Relaxed surfaces of CrBO3 (R-3c)

Miller indices refer to the conventional cell with roughly a = 4.6 Å, c = 14.2 Å. A slab's termination, or an adsorbate's site, needn't be the most stable one. Unless it was free, the lattice is the bulk crystal's, which may come from another functional.

A (10-14) slab with H2O added as an adsorbate (16 B, 16 Cr, 2 H and 49 O atoms), relaxed in r2SCAN with the first 24 atoms held:
83
Lattice="4.5826 7.1106 0 -4.5826 7.1106 0 0 0 23.8322" pbc="T T F"
O 0.756 2.583 5.936
O -0.763 6.137 5.937
O 3.818 6.139 5.934
O 0.755 9.692 5.937
O -1.36 3.504 6.588
B 0.037 3.473 6.643
B -0.045 7.029 6.643
O -3.23 7.059 6.587
O 1.353 7.06 6.588
O -1.361 10.615 6.588
B 0.038 10.585 6.641
B -0.046 14.139 6.641
Cr -2.242 5.301 6.767
Cr 2.341 5.3 6.767
Cr -2.349 8.856 6.767
Cr 2.233 8.855 6.767
O 0.688 4.381 7.491
O -0.696 7.936 7.491
O 3.887 7.937 7.49
O 0.687 11.493 7.489
O -1.608 5.549 8.566
O 2.975 5.549 8.566
O -2.982 9.104 8.567
O 1.601 9.106 8.567
Cr -0.017 1.099 9.321
O -0.918 2.888 9.33
Cr 0.01 4.656 9.32
O -3.672 6.443 9.328
O 0.911 6.442 9.33
Cr -0.016 8.209 9.322
O -0.917 9.998 9.331
Cr 0.009 11.768 9.325
B -2.302 6.448 9.354
B 2.282 6.448 9.356
B -2.288 10.004 9.354
B 2.295 10.003 9.355
O 1.603 3.773 10.143
O -1.61 7.326 10.145
O 2.974 7.326 10.147
O 1.603 10.882 10.146
O 0.682 1.388 11.185
O -0.689 4.946 11.188
O 0.684 8.493 11.188
O -0.688 12.057 11.193
O -1.38 2.273 12.005
B -0.01 2.264 11.978
Cr -2.284 4.063 12.004
Cr 2.306 4.063 12.006
O -3.213 5.831 12.006
B 0.004 5.822 11.979
O 1.373 5.828 12.005
Cr -2.312 7.614 12.008
Cr 2.286 7.608 12.022
O -1.378 9.382 12.003
B -0.007 9.373 11.974
B -0.008 12.945 11.996
O 0.688 3.164 12.764
O -0.692 6.717 12.774
O 3.888 6.723 12.787
O 0.688 10.271 12.764
O -1.588 4.334 13.837
O -2.977 7.905 13.837
O -1.607 11.435 13.839
O 1.597 7.887 13.858
Cr 0.05 3.422 14.552
Cr -0.046 6.97 14.56
Cr 0.052 10.531 14.556
B -2.252 5.219 14.686
O 0.923 5.211 14.731
B 2.329 5.238 14.687
B -2.322 8.817 14.66
O -0.931 8.766 14.746
B 2.247 8.803 14.704
O 0.942 12.299 14.723
Cr -0.034 14.086 14.661
O -0.942 1.677 14.762
O 1.544 2.586 15.404
O -1.544 6.108 15.429
O 3.026 6.113 15.415
O 1.521 9.695 15.404
H -2.888 6.85 16.399
O -3.779 7.27 16.498
H -3.611 8.23 16.564

A (10-14) slab with NH3 added as an adsorbate (16 B, 16 Cr, 3 H, 1 N and 48 O atoms), relaxed in r2SCAN with the first 24 atoms held:
84
Lattice="4.5826 7.1106 0 -4.5826 7.1106 0 0 0 23.8322" pbc="T T F"
O 0.756 2.583 5.936
O -0.763 6.137 5.937
O 3.818 6.139 5.934
O 0.755 9.692 5.937
O -1.36 3.504 6.588
B 0.037 3.473 6.643
B -0.045 7.029 6.643
O -3.23 7.059 6.587
O 1.353 7.06 6.588
O -1.361 10.615 6.588
B 0.038 10.585 6.641
B -0.046 14.139 6.641
Cr -2.242 5.301 6.767
Cr 2.341 5.3 6.767
Cr -2.349 8.856 6.767
Cr 2.233 8.855 6.767
O 0.688 4.381 7.491
O -0.696 7.936 7.491
O 3.887 7.937 7.49
O 0.687 11.493 7.489
O -1.608 5.549 8.566
O 2.975 5.549 8.566
O -2.982 9.104 8.567
O 1.601 9.106 8.567
Cr -0.017 1.098 9.321
O -0.917 2.887 9.329
Cr 0.01 4.655 9.319
O -3.672 6.443 9.329
O 0.911 6.442 9.329
Cr -0.017 8.209 9.323
O -0.917 9.997 9.332
Cr 0.009 11.767 9.324
B -2.301 6.447 9.356
B 2.282 6.448 9.356
B -2.288 10.003 9.355
B 2.295 10.003 9.354
O 1.604 3.773 10.143
O -1.611 7.325 10.15
O 2.974 7.326 10.146
O 1.603 10.883 10.144
O 0.684 1.386 11.185
O -0.688 4.946 11.187
O 0.684 8.493 11.187
O -0.686 12.056 11.192
O -1.378 2.274 12.002
B -0.009 2.263 11.975
Cr -2.284 4.063 12.003
Cr 2.309 4.064 12.004
O -3.213 5.83 12.01
B 0.005 5.822 11.977
O 1.374 5.828 12.003
Cr -2.314 7.613 12.016
Cr 2.289 7.608 12.02
O -1.378 9.381 12.008
B -0.007 9.372 11.975
B -0.009 12.948 11.994
O 0.691 3.164 12.759
O -0.692 6.718 12.771
O 3.89 6.728 12.781
O 0.69 10.27 12.764
O -1.593 4.329 13.833
O -1.597 11.447 13.836
O -2.978 7.9 13.858
O 1.601 7.888 13.859
Cr 0.053 3.425 14.543
Cr -0.047 6.969 14.557
Cr 0.054 10.529 14.553
B -2.243 5.218 14.692
O 0.929 5.212 14.724
B 2.332 5.234 14.691
B -2.325 8.817 14.681
B 2.246 8.806 14.703
O 0.948 12.296 14.742
Cr -0.029 14.092 14.673
O -0.944 1.685 14.764
O -0.93 8.766 14.757
O 1.55 2.61 15.398
O -1.516 6.094 15.425
O 3.028 6.098 15.442
O 1.518 9.689 15.415
N -3.928 7.254 16.606
H -3.007 6.821 16.676
H -3.846 8.241 16.826
H -0.001 13.909 17.229

A (10-14) slab (16 B, 16 Cr and 48 O atoms), relaxed in r2SCAN with the first 24 atoms held:
80
Lattice="4.5826 7.1106 0 -4.5826 7.1106 0 0 0 23.8322" pbc="T T F"
O 0.756 2.583 5.936
O -0.763 6.137 5.937
O 3.818 6.139 5.934
O 0.755 9.692 5.937
O -1.36 3.504 6.588
B 0.037 3.473 6.643
B -0.045 7.029 6.643
O -3.23 7.059 6.587
O 1.353 7.06 6.588
O -1.361 10.615 6.588
B 0.038 10.585 6.641
B -0.046 14.139 6.641
Cr -2.242 5.301 6.767
Cr 2.341 5.3 6.767
Cr -2.349 8.856 6.767
Cr 2.233 8.855 6.767
O 0.688 4.381 7.491
O -0.696 7.936 7.491
O 3.887 7.937 7.49
O 0.687 11.493 7.489
O -1.608 5.549 8.566
O 2.975 5.549 8.566
O -2.982 9.104 8.567
O 1.601 9.106 8.567
Cr -0.017 1.099 9.321
O -0.917 2.887 9.33
Cr 0.01 4.655 9.321
O -3.671 6.443 9.329
O 0.911 6.442 9.329
Cr -0.017 8.21 9.322
O -0.918 9.997 9.33
Cr 0.01 11.765 9.321
B -2.301 6.448 9.355
B 2.281 6.448 9.355
B -2.288 10.003 9.355
B 2.295 10.004 9.355
O 1.603 3.772 10.146
O -1.61 7.326 10.147
O 2.973 7.326 10.146
O 1.603 10.883 10.146
O 0.682 1.388 11.188
O -0.688 4.942 11.189
O 0.682 8.498 11.188
O -0.688 12.053 11.189
O -1.38 2.272 12.005
B -0.009 2.266 11.98
Cr -2.281 4.06 12.013
Cr 2.302 4.06 12.012
O -3.209 5.828 12.004
B 0.003 5.822 11.979
O 1.374 5.828 12.004
Cr -2.308 7.615 12.013
Cr 2.275 7.615 12.014
O -1.38 9.383 12.005
B -0.009 9.377 11.979
B 0.003 12.932 11.98
O 0.685 3.164 12.768
O -0.69 6.72 12.768
O 3.894 6.721 12.768
O 0.685 10.274 12.768
O -1.601 4.332 13.844
O -2.986 7.889 13.845
O 1.598 7.886 13.846
O -1.601 11.444 13.842
Cr 0.052 3.415 14.567
Cr -0.056 6.969 14.566
Cr 0.052 10.525 14.567
Cr -0.057 14.079 14.567
O -0.937 1.654 14.747
B -2.252 5.239 14.692
O 0.933 5.209 14.745
B 2.331 5.238 14.693
B -2.334 8.796 14.694
O -0.936 8.764 14.745
B 2.248 8.795 14.695
O 0.933 12.32 14.744
O 1.531 2.578 15.399
O -1.533 6.129 15.399
O 3.05 6.127 15.401
O 1.53 9.688 15.399
